Relaxed structures: amorphous SiO2/HfO2 with an oxide layer of 75% Dy and 25% Ho

Each slab has the added oxide between SiO2 below and HfO2 above. Learned potentials melted, quenched and relaxed it. DFT then relaxed only its middle, for up to 12 steps.

A slab (Dy6Hf24Ho2O108Si24), relaxed in r2SCAN:
164
Lattice="10.5 0 0 0 10.5 0 0 0 29" pbc="T T F"
O 8.34 2.939 5.035
O 9.342 5.638 5.275
O 2.795 9.296 5.466
O 4.373 0.968 5.623
O 0.444 3.66 5.634
O 0.24 7.899 5.599
Si 9.357 4.074 5.721
O 2.63 5.498 5.74
O 7.881 7.636 5.996
O 5.598 9.187 6.046
Si 9.432 7.019 6.143
O 2.979 3.093 6.24
O 5.832 3.13 6.164
Si 4.148 9.952 6.171
O 5.072 6.774 6.333
Si 1.552 8.604 6.338
Si 7.42 2.819 6.444
Si 1.805 4.212 6.365
Si 4.413 2.364 6.472
Si 6.339 7.835 6.61
Si 3.541 6.37 6.788
O 8.438 3.956 7.12
O 2.469 7.542 7.203
O 0.802 9.751 7.202
O 7.462 1.465 7.377
O 9.897 6.681 7.683
O 1.189 4.68 7.822
O 3.784 10.035 7.763
O 4.423 2.023 8.06
O 3.766 5.393 8.063
O 6.7 7.83 8.188
Si 0.62 0.262 8.441
O 9.77 1.144 8.428
O 1.883 1.278 8.442
Si 3.447 0.871 8.625
Si 0.252 5.694 8.683
Si 8.202 1.289 8.832
O 7.91 2.757 9.47
O 1.602 6.322 9.517
Si 3.203 5.668 9.588
Si 6.138 7.191 9.627
O 7.55 0.147 9.794
O 9.819 5.184 9.906
O 7.196 5.966 9.861
O 4.564 6.731 9.942
O 0.755 10.088 9.98
O 3.969 0.885 10.112
O 2.949 4.362 10.48
O 6.685 8.287 10.667
Si 8.5 5.82 10.796
Si 8.308 3.009 10.989
Si 6.967 9.809 11.122
O 9.782 2.421 11.244
Si 1.254 9.862 11.534
Dy 0.95 4.09 11.619
Si 4.185 0.567 11.658
O 8.218 4.477 11.651
O 9.01 6.976 11.736
O 1.454 8.242 11.685
O 5.469 10.11 11.696
O 7.238 2.187 11.896
O 2.654 0.073 11.965
O 8.023 9.932 12.334
O 2.193 5.733 12.543
O 4.718 1.797 12.593
O 0.18 10.242 12.736
Si 1.899 7.261 12.902
Si 6.156 2.43 13.112
Dy 9.265 1.564 13.322
Dy 9.347 8.444 13.276
O 0.182 3.318 13.493
O 5.723 3.899 13.62
O 3.247 7.856 13.639
O 0.642 7.27 13.925
Dy 3.709 4.762 14.062
O 7.108 1.902 14.328
O 2.79 2.731 14.316
O 3.556 10.46 14.348
Si 3.41 8.919 14.889
Si 3.342 1.414 15.083
O 2.017 5.259 15.342
O 9.981 1.402 15.423
Ho 0.835 3.42 15.591
O 9.718 8.795 15.551
O 1.969 8.805 15.704
O 4.648 1.819 15.94
Dy 6.229 3.402 15.899
O 4.525 8.489 15.91
Hf 0.524 10.289 15.906
O 4.646 4.912 15.975
O 9.979 5.271 16.012
Hf 0.905 6.724 15.95
O 2.2 1.08 16.231
O 7.866 3.509 17.407
O 2.565 6.77 17.513
O 10.496 3.326 17.745
O 2.645 3.426 17.651
O 7.857 6.712 17.739
O 7.621 10.402 17.66
O 0.021 6.955 17.808
O 0.052 10.355 17.776
O 5.245 3.325 17.92
Hf 3.88 5.106 17.91
Hf 9.09 5.126 17.939
O 5.156 6.784 17.924
Hf 3.973 8.404 17.891
Dy 8.887 8.611 17.92
O 4.7 10.352 17.921
Ho 8.956 1.628 17.957
Hf 3.886 1.737 17.98
O 2.249 8.778 19.018
O 2.234 1.446 19.149
Hf 6.334 10.354 19.25
Hf 1.244 3.355 19.284
O 2.251 5.142 19.413
Hf 6.51 6.803 19.399
Hf 1.262 6.903 19.369
O 7.404 1.637 19.489
Hf 6.454 3.379 19.541
O 7.546 5.03 19.513
O 7.382 8.619 19.515
Hf 1.09 10.348 19.574
O 10.255 5.12 19.679
O 4.924 8.558 19.74
O 4.902 1.644 19.771
O 10.284 1.583 19.779
O 4.965 5.058 19.765
O 10.308 8.623 19.798
O 3.168 3.353 21.373
O 8.42 3.353 21.363
O 3.17 6.852 21.375
O 8.421 6.853 21.363
O 3.168 10.355 21.374
O 8.419 10.354 21.364
O 5.694 3.349 21.569
O 0.447 3.35 21.564
O 5.694 6.848 21.567
O 0.448 6.85 21.562
O 0.446 10.348 21.565
O 5.694 10.349 21.569
Hf 9.833 1.599 21.849
Hf 9.833 5.099 21.848
Hf 9.834 8.599 21.848
Hf 4.581 1.599 21.861
Hf 4.581 5.098 21.86
Hf 4.582 8.598 21.859
Hf 7.17 6.848 22.95
Hf 1.916 3.348 22.956
Hf 7.17 3.348 22.95
Hf 1.916 6.848 22.956
Hf 1.916 10.348 22.956
Hf 7.17 10.348 22.951
O 3.21 1.602 23.333
O 8.463 1.601 23.321
O 3.21 5.099 23.332
O 8.463 5.101 23.319
O 3.211 8.601 23.33
O 8.462 8.6 23.318
O 0.77 1.599 23.377
O 6.024 1.598 23.382
O 0.769 5.1 23.378
O 6.023 5.099 23.381
O 0.769 8.598 23.378
O 6.023 8.598 23.381

A slab (Dy6Hf24Ho2O108Si24), relaxed in r2SCAN:
164
Lattice="10.5 0 0 0 10.5 0 0 0 29" pbc="T T F"
O 6.88 1.986 5.298
O 9.453 3.037 5.288
O 0.9 5.006 5.392
O 8.8 5.603 5.513
O 7.811 8.13 5.533
O 8.746 0.333 5.671
O 3.539 5.602 5.689
O 6.226 5.941 5.792
Si 8.409 1.913 5.874
Si 9.922 4.499 5.908
O 1.839 7.519 5.902
O 4.389 0.881 5.951
O 4.967 3.49 5.997
Si 7.684 6.596 6.135
Si 5.539 1.998 6.221
Si 2.026 5.938 6.155
O 10.185 8.838 6.221
O 2.057 10.131 6.203
Si 4.941 5.082 6.308
Si 8.664 9.329 6.282
Si 1.22 8.806 6.645
Si 3.386 0.126 6.992
O 8.416 2.32 7.445
O 10.035 4.465 7.537
O 7.998 6.759 7.749
O 3.985 9.291 7.678
O 5.978 1.661 7.767
O 1.813 5.718 7.756
O 8.048 9.364 7.802
O 4.933 5.23 7.911
O 3.024 1.074 8.236
O 1.68 3.224 8.334
O 1.264 8.725 8.266
Si 0.859 4.606 8.451
O 5.887 7.891 8.46
Si 7.259 2.281 8.561
Si 7.469 8.053 8.601
Si 4.512 8.521 8.979
Si 2.708 2.343 9.179
O 6.685 3.679 9.21
Si 5.165 4.326 9.184
O 4.096 3.176 9.425
O 3.701 7.254 9.592
O 7.84 1.459 9.772
O 0.23 6.998 9.84
Si 0.756 8.495 9.792
O 0.507 4.589 10.009
O 7.725 8.241 10.165
O 4.856 9.518 10.271
O 10.015 9.323 10.443
O 5.317 5.318 10.467
O 2.184 1.989 10.663
O 8.642 5.564 10.655
Si 10.215 5.785 10.81
O 1.961 8.946 10.779
Si 4.164 6.452 10.942
O 10.121 1.864 11.078
Si 8.575 1.473 11.206
Si 8.673 8.91 11.302
Dy 7.224 4.381 11.515
O 3.038 5.648 11.647
O 8.305 10.471 11.739
Si 1.058 1.91 11.846
O 4.988 7.499 11.902
Si 4.895 9.163 11.877
O 7.783 2.399 12.246
O 0.146 5.887 12.311
Si 1.979 9.471 12.318
O 1.29 0.456 12.56
O 3.564 9.751 12.594
O 8.438 8.166 12.68
O 1.112 3.049 12.986
O 5.97 9.623 12.967
O 6.364 4.994 13.305
Ho 1.822 5.107 13.282
O 1.364 8.592 13.462
Dy 7.759 0.222 13.931
Dy 6.748 7.179 13.944
O 9.625 1.035 14.585
Dy 5.486 3.7 14.786
O 3.516 4.776 14.863
O 0.467 5.378 15.031
O 4.761 7.624 15.005
Dy 0.819 10.149 15.003
O 6.382 1.521 15.062
Ho 10.45 2.979 15.243
O 7.136 9.035 15.29
Dy 4.888 9.761 15.316
O 8.104 6.513 15.502
O 1.637 1.661 15.69
O 10.23 8.221 15.691
Si 0.384 6.705 15.938
O 5.85 5.358 15.985
O 2.803 9.682 15.98
O 8.372 3.348 16.108
Hf 3.959 6.213 16.189
O 1.919 6.999 16.499
Hf 8.338 8.254 16.734
Hf 7.684 5.116 16.932
Hf 7.265 1.617 17.025
O 8.47 10.38 17.111
O 5.697 0.213 17.232
O 9.902 6.354 17.206
O 0.443 3.134 17.414
O 6.238 3.326 17.465
O 0.65 10.281 17.49
Hf 1.838 1.627 17.673
Hf 2.271 8.814 17.73
O 7.013 6.996 17.8
O 4.108 7.985 17.836
O 3.413 2.661 18.142
O 4.21 5.399 18.086
O 8.612 1.807 18.712
O 3.03 10.46 18.664
Hf 9.665 0.007 18.829
O 8.662 4.912 18.779
O 9.043 8.532 18.754
Hf 4.936 3.544 18.973
Hf 5.414 6.871 19.014
Hf 9.927 3.407 19.1
Hf 4.962 10.399 19.055
Hf 10.089 6.733 19.164
O 1.078 8.147 19.332
O 0.648 1.555 19.5
O 5.822 1.637 19.555
O 0.681 5.071 19.605
O 5.974 8.745 19.624
O 6.116 5.094 19.668
O 4.808 3.344 21.214
O 10.057 3.339 21.206
O 4.808 6.844 21.213
O 10.056 6.842 21.206
O 4.809 10.346 21.213
O 10.058 10.344 21.21
O 2.088 3.345 21.401
O 7.337 3.346 21.407
O 2.087 6.843 21.406
O 7.337 6.847 21.413
O 2.088 10.343 21.404
O 7.338 10.348 21.408
Hf 0.973 1.593 21.687
Hf 6.222 1.597 21.697
Hf 0.975 5.092 21.688
Hf 6.225 5.096 21.698
Hf 0.975 8.593 21.689
Hf 6.226 8.598 21.696
Hf 3.558 3.343 22.797
Hf 8.813 3.343 22.794
Hf 3.561 6.842 22.798
Hf 8.815 6.844 22.797
Hf 3.561 10.343 22.796
Hf 8.812 10.346 22.796
O 2.416 1.596 23.213
O 4.858 1.593 23.173
O 7.667 1.597 23.221
O 10.11 1.594 23.166
O 2.416 5.093 23.218
O 4.859 5.095 23.172
O 7.669 5.095 23.224
O 10.111 5.092 23.163
O 2.416 8.594 23.219
O 4.859 8.593 23.169
O 7.669 8.6 23.223
O 10.111 8.589 23.165

A slab (Dy6Hf24Ho2O108Si24), relaxed in r2SCAN:
164
Lattice="10.5 0 0 0 10.5 0 0 0 30" pbc="T T F"
O 8.882 0.385 5.439
O 0.942 1.291 5.532
O 3.593 0.827 5.666
O 0.524 9.231 5.661
O 6.196 0.616 5.751
O 0.556 6.672 5.893
Si 10.387 0.167 6.018
O 7.774 2.646 6.231
O 2.601 3.229 6.174
Si 7.65 1.052 6.284
Si 2.325 1.642 6.275
O 9.667 4.363 6.39
O 2.803 8.039 6.397
Si 1.197 8.036 6.514
Si 4.857 0.524 6.649
O 5.389 7.23 6.581
O 7.023 5.058 6.654
Si 8.195 3.984 7.011
O 4.294 5.002 6.985
Si 0.125 5.529 6.959
Si 5.708 5.776 7.242
Si 4.173 8.086 7.258
Si 2.924 4.26 7.389
O 4.696 9.592 7.351
O 10.269 0.291 7.629
O 1.544 5.079 7.619
O 7.701 0.554 7.836
O 2.305 1.253 7.878
O 4.858 1.587 7.907
O 9.619 6.216 8.053
O 0.794 8.129 8.111
O 8.791 8.791 8.533
Si 8.999 10.402 8.539
O 8.339 3.732 8.607
Si 3.509 1.893 8.784
O 3.242 3.494 8.794
O 5.988 5.991 8.83
O 3.883 7.493 8.752
Si 9.894 7.629 8.79
Si 4.942 6.79 9.793
O 9.498 0.27 10.011
Si 7.724 3.806 10.185
O 3.61 1.403 10.304
O 10.024 7.364 10.404
O 0.825 2.222 10.527
O 6.143 3.796 10.485
O 0.51 4.872 10.633
O 6.033 7.722 10.628
O 8.385 5.278 10.704
Si 0.296 0.731 10.847
O 1.626 10.251 10.799
O 4.121 5.995 10.878
O 8.369 2.651 11.109
Si 9.82 5.858 11.07
Si 2.975 0.427 11.443
Si 0.983 3.563 11.466
Ho 4.613 4.285 11.908
O 4.163 10.021 12.02
O 2.444 3.738 12.117
Si 6.566 7.347 12.077
O 10.26 0.426 12.345
O 7.886 8.223 12.517
O 10.005 6.314 12.645
O 10.487 3.308 12.746
O 6.622 5.771 12.669
O 2.673 1.244 12.858
Ho 9.915 8.783 12.888
Dy 8.728 1.862 13.018
O 6.561 0.345 13.242
O 5.607 7.771 13.344
Hf 4.615 0.66 13.632
O 5.246 2.725 13.748
Dy 1.541 2.789 14.208
O 4.435 5.621 14.165
Si 10.402 6.048 14.231
Si 5.952 6.144 14.184
Hf 6.908 9.182 14.289
O 8.876 10.029 14.334
O 1.294 5.308 14.442
O 10.325 7.611 14.733
O 4.98 9.693 14.914
O 7.57 2.231 15.047
Si 6.212 3.093 15.007
O 10.287 1.774 15.117
O 6.575 4.682 15.11
O 9.285 5.221 15.067
O 6.89 7.044 15.257
O 2.334 8.197 15.517
O 3.379 1.103 15.582
Dy 2.948 6.005 15.716
O 2.9 3.682 15.76
Hf 8.873 0.742 16.019
O 7.333 9.671 16.206
Si 3.663 2.456 16.445
O 5.336 2.693 16.377
Hf 8.067 5.811 16.421
Hf 3.71 9.306 16.432
Dy 0.569 8.333 16.865
O 4.406 7.427 16.952
O 9.234 7.06 17.495
O 9.822 10.224 17.461
O 1.774 6.405 17.682
O 2.179 9.703 17.704
O 7.623 1.233 17.85
O 8.03 4.312 17.794
O 3.34 2.469 18.019
O 4.944 10.017 17.953
Hf 6.815 9.82 18.061
O 5.337 5.002 18.26
Dy 6.169 3.023 18.496
O 6.883 7.783 18.46
Hf 5.15 6.841 18.675
O 0.142 3.056 19.229
Dy 9.353 0.974 19.423
Hf 9.113 4.33 19.538
Hf 8.967 7.613 19.476
O 0.585 8.293 19.505
Hf 2.134 2.474 19.635
Hf 1.776 6.316 19.589
O 3.447 7.769 19.725
Hf 2.159 9.694 19.657
O 10.339 5.907 19.793
O 3.441 0.829 19.917
O 2.773 4.487 19.923
O 8.024 9.6 19.855
O 0.951 0.74 19.959
O 7.812 2.731 19.986
O 7.796 6.015 20.016
O 5.301 2.716 20.881
O 5.271 6.191 20.937
O 5.357 9.636 21.076
O 8.726 0.891 21.613
O 8.791 4.335 21.605
Hf 4.176 4.444 21.595
O 8.736 7.86 21.584
Hf 4.368 0.894 21.674
O 2.866 2.643 21.669
O 2.855 6.229 21.72
Hf 4.33 7.92 21.741
O 2.887 9.549 21.703
Hf 7.244 2.647 21.958
Hf 7.243 6.15 21.957
Hf 7.244 9.648 21.961
O 6.353 0.897 22.583
O 0.329 2.638 22.614
O 6.355 4.398 22.576
O 0.328 6.143 22.617
O 6.353 7.898 22.584
O 0.327 9.642 22.626
Hf 9.765 0.896 23.33
Hf 9.767 4.396 23.318
Hf 9.765 7.896 23.326
O 3.406 0.894 23.504
O 3.408 4.398 23.502
O 3.41 7.896 23.514
Hf 2.079 2.643 23.551
Hf 2.08 6.144 23.553
Hf 2.08 9.642 23.556
O 8.551 2.645 23.677
O 8.549 6.14 23.673
O 8.549 9.642 23.683
O 1.04 0.896 24.399
O 1.04 4.391 24.39
O 1.039 7.89 24.398

A slab (Dy6Hf24Ho2O108Si24), relaxed in r2SCAN:
164
Lattice="10.5 0 0 0 10.5 0 0 0 29" pbc="T T F"
O 8.595 2.858 5.106
O 0.786 3.398 5.282
O 10.207 0.818 5.37
O 5.875 2.416 5.427
O 2.65 5.409 5.445
O 3.262 2.797 5.581
O 1.741 9.798 5.646
Si 10.053 2.413 5.708
O 3.583 8.041 5.654
O 4.184 0.282 5.866
Si 7.246 3.088 6.007
Si 2.167 3.931 5.986
Si 4.482 1.883 6.112
O 9.866 8.601 6.064
O 5.073 6.066 6.218
Si 3.209 9.513 6.242
Si 0.245 10.005 6.181
O 7.181 4.684 6.29
Si 3.532 6.531 6.258
O 7.477 7.368 6.256
Si 6.567 6.095 6.793
Si 8.673 8.107 7.088
O 10.048 2.59 7.318
O 7.49 2.323 7.416
O 2.063 4.099 7.62
O 4.572 2.184 7.701
O 2.935 6.519 7.779
O 3.147 9.309 7.844
O 0.291 10.341 7.771
O 8.343 9.506 7.883
Si 8.811 2.454 8.338
O 6.499 6.269 8.414
O 8.938 7.068 8.358
Si 2.335 5.307 8.691
Si 9.527 10.202 8.78
O 9.005 1.144 9.246
Si 4.7 1.474 9.182
O 5.89 0.323 9.408
O 8.721 3.713 9.361
Si 7.633 6.918 9.357
Si 3.149 9.582 9.422
O 3.319 0.683 9.555
O 1.137 5.813 9.607
O 3.516 4.806 9.654
O 7.036 8.331 9.896
O 4.409 8.817 10.121
O 4.894 2.65 10.234
O 1.833 9.025 10.15
O 9.744 9.434 10.181
Si 5.898 9.425 10.273
O 8.06 5.976 10.568
Si 8.704 4.496 10.783
Si 3.927 3.81 10.865
Si 0.524 8.901 11.061
Si 0.795 5.867 11.191
O 10.2 4.685 11.395
O 0.127 7.35 11.38
O 2.654 3.278 11.665
O 4.935 4.633 11.829
O 7.849 3.837 11.937
O 6.286 9.666 11.858
O 1.79 5.87 12.444
O 0.404 9.606 12.471
O 8.467 1.459 12.585
Ho 8.668 9.911 12.682
O 4.195 0.311 13.119
Si 7.776 2.767 13.152
Si 5.387 4.317 13.341
O 6.085 2.783 13.444
Si 5.512 9.895 13.351
Dy 1.911 3.788 13.569
O 6.468 5.374 13.812
O 9.015 8.061 13.773
Dy 0.685 7.379 13.922
O 5.093 8.484 14.025
O 3.981 4.375 14.248
O 6.829 10.392 14.186
O 2.329 1.755 14.413
Dy 7.009 7.302 14.401
Si 3.154 0.381 14.457
O 8.306 3.087 14.639
O 0.279 5.383 14.697
O 2.405 9.419 14.682
O 4.346 0.197 15.636
Dy 6.159 1.703 15.59
O 2.673 6.829 15.793
Dy 9.044 4.743 15.884
Hf 3.88 8.469 15.949
O 5.318 6.83 15.992
O 7.994 6.616 16.119
O 5.641 3.652 16.208
Hf 4.231 5.158 16.19
O 7.573 1.728 17.414
O 2.71 4.675 17.497
O 2.63 8.845 17.589
O 10.47 4.834 17.716
O 5.146 8.555 17.745
O 7.788 4.857 17.817
Ho 1.301 6.823 17.756
Hf 6.795 6.825 17.793
O 7.78 8.583 17.832
O 2.452 1.555 17.903
O 5.16 1.646 17.943
O 10.487 1.579 17.919
O 0.052 8.676 17.86
O 5.239 5.226 18.041
Dy 6.522 10.316 18.211
Hf 1.323 3.223 18.291
Hf 6.442 3.333 18.252
Hf 1.279 10.345 18.286
O 2.738 6.795 19.316
Hf 3.842 1.537 19.444
Hf 9.122 1.57 19.424
Hf 9.166 5.052 19.418
Hf 3.918 8.536 19.415
Hf 9.163 8.523 19.357
Hf 3.869 5.129 19.516
O 7.99 6.744 19.48
O 8.089 10.379 19.633
O 7.979 3.221 19.652
O 2.706 3.361 19.73
O 2.701 10.264 19.705
O 10.482 6.739 19.775
O 0.036 3.333 19.886
O 5.227 3.349 19.895
O 5.202 6.891 19.925
O 0.055 10.325 19.895
O 5.19 10.286 19.904
O 9.35 1.571 21.546
O 4.096 5.069 21.55
O 9.345 5.071 21.547
O 9.348 8.563 21.55
O 4.1 1.566 21.552
O 4.099 8.569 21.553
O 1.376 1.564 21.748
O 6.628 1.566 21.739
O 6.623 5.066 21.74
O 6.625 8.566 21.741
O 1.374 5.066 21.753
O 1.375 8.559 21.751
Hf 0.261 3.315 22.034
Hf 5.51 3.315 22.031
Hf 0.259 6.813 22.04
Hf 5.509 6.816 22.03
Hf 0.263 10.313 22.033
Hf 5.509 10.316 22.034
Hf 2.847 1.563 23.137
Hf 8.097 1.566 23.129
Hf 2.848 5.063 23.139
Hf 8.094 5.065 23.131
Hf 2.847 8.562 23.14
Hf 8.094 8.564 23.132
O 4.14 3.315 23.504
O 9.388 3.318 23.502
O 4.143 6.816 23.506
O 9.389 6.814 23.511
O 4.14 10.318 23.509
O 9.389 10.318 23.5
O 1.698 3.314 23.564
O 6.947 3.315 23.557
O 1.7 6.813 23.57
O 6.947 6.816 23.555
O 1.698 10.312 23.563
O 6.948 10.316 23.558

A slab (Dy6Hf24Ho2O108Si24), relaxed in r2SCAN:
164
Lattice="10.5 0 0 0 10.5 0 0 0 29" pbc="T T F"
O 2.804 2.815 5.229
O 8.186 3.61 5.211
O 4.209 0.537 5.44
O 5.684 2.677 5.377
O 9.304 6.249 5.467
O 7.726 0.898 5.595
O 0.268 4.088 5.55
O 0.856 7.983 5.652
Si 4.201 2.12 5.802
Si 7.235 2.443 5.885
Si 9.264 4.665 5.884
O 8.827 8.846 5.893
O 6.186 9.282 5.873
O 3.549 8.567 5.96
Si 1.425 3.113 6.121
Si 9.853 7.605 6.203
Si 4.667 9.713 6.261
Si 7.643 9.903 6.286
O 0.707 1.694 6.515
Si 2.077 8.446 6.635
O 1.689 9.894 7.24
O 4.124 2.274 7.408
O 8.797 4.752 7.438
O 7.365 2.613 7.507
O 1.978 3.761 7.506
Si 0.971 0.713 7.798
O 10.065 7.369 7.83
O 4.688 10.034 7.849
O 2.145 7.383 7.868
O 7.71 10.076 7.897
Si 2.926 2.761 8.375
Si 7.881 3.848 8.425
O 10.11 0.345 8.56
O 1.993 1.491 8.805
Si 0.854 7.152 8.833
Si 8.723 10.242 9.111
O 6.728 4.695 9.193
Si 5.013 9.712 9.413
O 3.592 3.618 9.522
O 8.861 3.261 9.602
O 0.986 5.727 9.593
O 6.044 8.477 9.679
O 8.603 8.753 9.713
O 5.73 0.537 10.043
O 0.675 8.251 10.048
O 8.235 0.684 10.338
O 3.624 9.599 10.266
Si 7.413 8.177 10.699
Si 6.551 5.098 10.755
Si 3.773 3.893 11.08
O 6.901 6.632 11.076
Si 6.87 0.43 11.187
Si 9.066 3.364 11.215
Si 1.04 5.337 11.169
O 5.049 4.877 11.28
O 10.168 4.561 11.522
Si 0.009 8.057 11.533
O 2.391 4.58 11.576
O 7.663 4.234 11.662
O 8.97 7.567 11.655
O 4.095 2.513 11.781
O 7.011 9.384 11.833
Si 3.262 9.914 11.84
O 2.081 0.451 12.123
O 9.542 2.145 12.1
O 0.853 6.698 12.062
O 6.579 1.56 12.314
O 4.623 0.076 12.56
O 3.286 8.501 12.643
O 0.304 9.1 12.705
Si 4.991 1.664 12.823
Dy 0.296 0.749 13.22
Dy 8.639 5.917 13.152
Dy 5.328 8.614 13.876
O 7.155 7.11 14.125
Dy 1.808 7.606 14.066
O 4.741 2.231 14.259
O 1.924 5.483 14.314
O 9.254 4.267 14.509
O 9.927 6.842 14.798
O 3.905 7.349 15.017
O 8.98 9.818 15.11
O 4.321 9.989 15.216
O 0.607 1.001 15.46
Hf 0.48 4.935 15.55
O 7.003 1.3 15.744
Hf 8.24 7.47 15.838
O 1.979 3.506 15.932
Ho 3.609 5.183 15.92
Dy 7.886 3.474 16.008
O 5.869 4.312 16.038
O 1.724 8.843 15.987
O 6.827 9.043 16.012
Si 7.733 10.4 16.085
Dy 4.741 1.426 16.24
Hf 0.048 9.837 16.479
Hf 3.725 8.689 16.636
O 7.826 5.813 16.731
O 1.404 6.07 16.886
O 9.956 3.505 17.106
Hf 1.253 2.178 17.216
O 8.616 0.248 17.412
O 4.52 6.801 17.426
O 9.505 8.056 17.511
O 2.972 1.313 17.665
O 4.878 10.164 17.674
O 4.21 4.051 17.768
Hf 6.123 5.131 17.958
O 0.513 0.33 18.115
O 7.611 3.803 18.419
O 2.811 8.597 18.569
Ho 1.052 7.15 18.7
O 1.384 3.358 18.902
O 6.676 6.866 18.936
Hf 9.518 3.824 19.099
Hf 3.849 0.195 19.268
Hf 9.292 0.085 19.373
Hf 4.293 7.215 19.421
Hf 8.416 7.596 19.419
Hf 3.25 3.943 19.468
O 2.601 5.906 19.487
O 7.744 9.363 19.544
O 9.931 5.744 19.665
O 4.469 2.019 19.84
O 9.754 2.014 19.878
O 5.008 5.29 19.878
O 10.287 8.871 19.905
O 4.886 9.056 19.997
O 3.629 0.281 21.535
O 8.88 0.275 21.536
O 3.626 3.77 21.532
O 8.877 3.778 21.535
O 3.631 7.276 21.531
O 8.879 7.275 21.537
O 0.906 0.275 21.733
O 6.159 0.276 21.726
O 0.904 3.776 21.731
O 6.155 3.773 21.729
O 0.907 7.274 21.725
O 6.157 7.276 21.732
Hf 5.04 2.024 22.019
Hf 10.292 2.025 22.019
Hf 5.044 5.524 22.015
Hf 10.291 5.525 22.02
Hf 5.045 9.026 22.017
Hf 10.293 9.024 22.02
Hf 2.379 0.275 23.121
Hf 7.628 0.275 23.119
Hf 2.378 3.774 23.119
Hf 7.625 3.774 23.119
Hf 2.379 7.273 23.114
Hf 7.629 7.274 23.122
O 1.23 2.025 23.547
O 3.671 2.026 23.495
O 6.479 2.024 23.545
O 8.92 2.027 23.49
O 1.232 5.527 23.544
O 3.673 5.524 23.485
O 6.481 5.524 23.544
O 8.922 5.526 23.494
O 1.232 9.022 23.545
O 3.673 9.027 23.487
O 6.481 9.028 23.547
O 8.923 9.025 23.492

A slab (Dy6Hf24Ho2O108Si24), relaxed in r2SCAN:
164
Lattice="10.5 0 0 0 10.5 0 0 0 29" pbc="T T F"
O 7.322 1.73 5.169
O 6.641 9.567 5.248
O 9.236 10.458 5.277
O 7.495 7.1 5.434
O 0.609 8.67 5.393
O 7.77 4.581 5.486
O 1.306 0.767 5.637
Si 7.697 0.242 5.721
O 10.034 6.24 5.7
O 4.83 7.526 5.836
O 2.22 6.694 5.894
Si 0.179 10.134 5.932
Si 6.352 8.117 5.98
O 3.028 2.708 6.107
Si 7.357 3.101 6.075
Si 8.454 5.959 6.077
O 4.219 4.967 6.197
Si 0.727 7.261 6.194
Si 3.73 6.478 6.461
O 5.844 3.1 6.692
Si 1.938 1.7 6.809
Si 4.263 3.494 6.863
O 8.655 2.882 7.004
O 7.672 0.173 7.355
O 0.671 2.4 7.61
O 6.643 8.289 7.563
O 0.143 10.117 7.562
O 8.443 6.073 7.71
O 0.541 7.594 7.795
O 2.887 0.908 7.896
O 3.634 6.554 8.058
Si 9.725 2.888 8.191
Si 7.491 9.409 8.364
O 3.903 3.24 8.456
Si 0.024 8.908 8.643
O 10.012 4.357 8.826
O 8.897 8.793 8.899
Si 8.724 5.289 9.081
Si 3.104 1.992 9.169
O 7.404 4.394 9.176
O 9.422 1.809 9.366
Si 3.69 5.92 9.566
O 6.73 10.195 9.593
O 2.375 5.039 9.787
O 5.029 5.035 9.812
O 0.756 9.04 10.028
O 1.87 2.609 10.08
O 4.045 1.287 10.226
O 6.369 2.445 10.267
Si 6.263 4.08 10.262
O 9.091 5.772 10.601
Si 6.8 0.911 10.688
O 3.54 6.971 10.8
Si 9.586 1.596 10.964
Si 2.078 3.996 10.993
O 4.016 9.399 10.968
O 8.244 0.829 11.403
Si 4.271 0.382 11.522
O 0.294 0.623 11.503
O 9.452 3.075 11.628
Si 0.417 9.452 11.568
O 6.663 4.704 11.688
Si 9.689 4.703 11.712
O 0.794 4.712 11.771
Si 3.366 8.195 11.796
O 5.824 0.53 11.917
O 3.16 3.716 12.123
O 1.834 8.833 12.234
O 9.702 8.85 12.359
O 3.441 0.746 12.839
O 8.864 5.078 13.096
Si 7.155 4.982 13.189
O 3.955 8.075 13.293
Ho 3.615 2.72 13.986
O 6.958 3.602 14.011
O 6.425 6.175 13.965
Dy 2.607 9.735 14.218
Dy 8.775 9.419 14.261
O 8.334 0.989 14.774
O 6.441 9.566 14.834
O 0.475 9.811 14.902
Dy 8.963 3.362 15.039
O 2.321 1.439 15.14
Dy 5.38 7.769 15.085
O 3.778 4.551 15.286
O 5.166 2.03 15.416
Hf 6.654 0.79 15.858
Ho 5.9 4.132 15.914
O 3.522 8.747 15.909
O 0.085 4.99 16.097
O 7.905 5.087 16.088
Hf 0.875 0.69 16.22
O 8.544 8.389 16.179
O 10.217 2.215 16.438
Dy 2.186 5.345 16.523
O 7.545 2.596 16.676
Hf 9.193 5.478 17.457
O 5.263 7.451 17.507
O 2.271 0.136 17.629
O 5.001 0.097 17.738
O 7.609 0.161 17.688
O 10.184 0.073 17.896
O 5.185 3.628 17.883
O 2.142 3.774 17.937
Hf 3.663 8.821 17.935
O 2.433 7.018 17.969
O 10.075 7.232 18.013
Hf 8.915 8.94 17.98
Hf 8.889 1.838 18.069
Dy 3.677 2.019 18.051
O 9.545 3.754 18.421
O 7.421 5.515 18.859
Hf 6.229 0.156 19.345
Hf 6.1 7.08 19.317
O 7.435 8.655 19.278
Hf 0.858 3.49 19.43
Hf 6.322 3.798 19.435
Hf 1.036 7.32 19.428
Hf 1.145 0.133 19.472
O 7.414 2.02 19.453
O 2.313 8.977 19.559
O 2.173 1.854 19.65
O 10.168 1.772 19.846
O 4.945 8.883 19.796
O 4.965 1.805 19.872
O 0.353 5.432 19.857
O 10.255 8.94 19.887
O 5.053 5.411 19.956
O 0.932 0.136 21.546
O 6.182 0.136 21.535
O 0.931 3.634 21.542
O 6.179 3.639 21.536
O 0.933 7.139 21.541
O 6.181 7.135 21.534
O 3.654 0.139 21.728
O 8.907 0.136 21.736
O 3.65 3.636 21.727
O 8.905 3.638 21.735
O 3.655 7.137 21.735
O 8.903 7.14 21.73
Hf 4.77 1.889 22.015
Hf 10.022 1.888 22.027
Hf 4.768 5.386 22.017
Hf 10.018 5.39 22.021
Hf 4.771 8.889 22.015
Hf 10.022 8.887 22.026
Hf 2.189 0.136 23.127
Hf 7.434 0.135 23.122
Hf 2.184 3.635 23.125
Hf 7.431 3.636 23.122
Hf 2.184 7.136 23.126
Hf 7.431 7.136 23.12
O 0.89 1.888 23.503
O 3.334 1.887 23.544
O 6.138 1.889 23.489
O 8.579 1.887 23.548
O 0.886 5.391 23.494
O 3.329 5.383 23.546
O 6.134 5.387 23.492
O 8.576 5.389 23.545
O 0.892 8.886 23.501
O 3.334 8.89 23.545
O 6.138 8.888 23.49
O 8.58 8.885 23.548
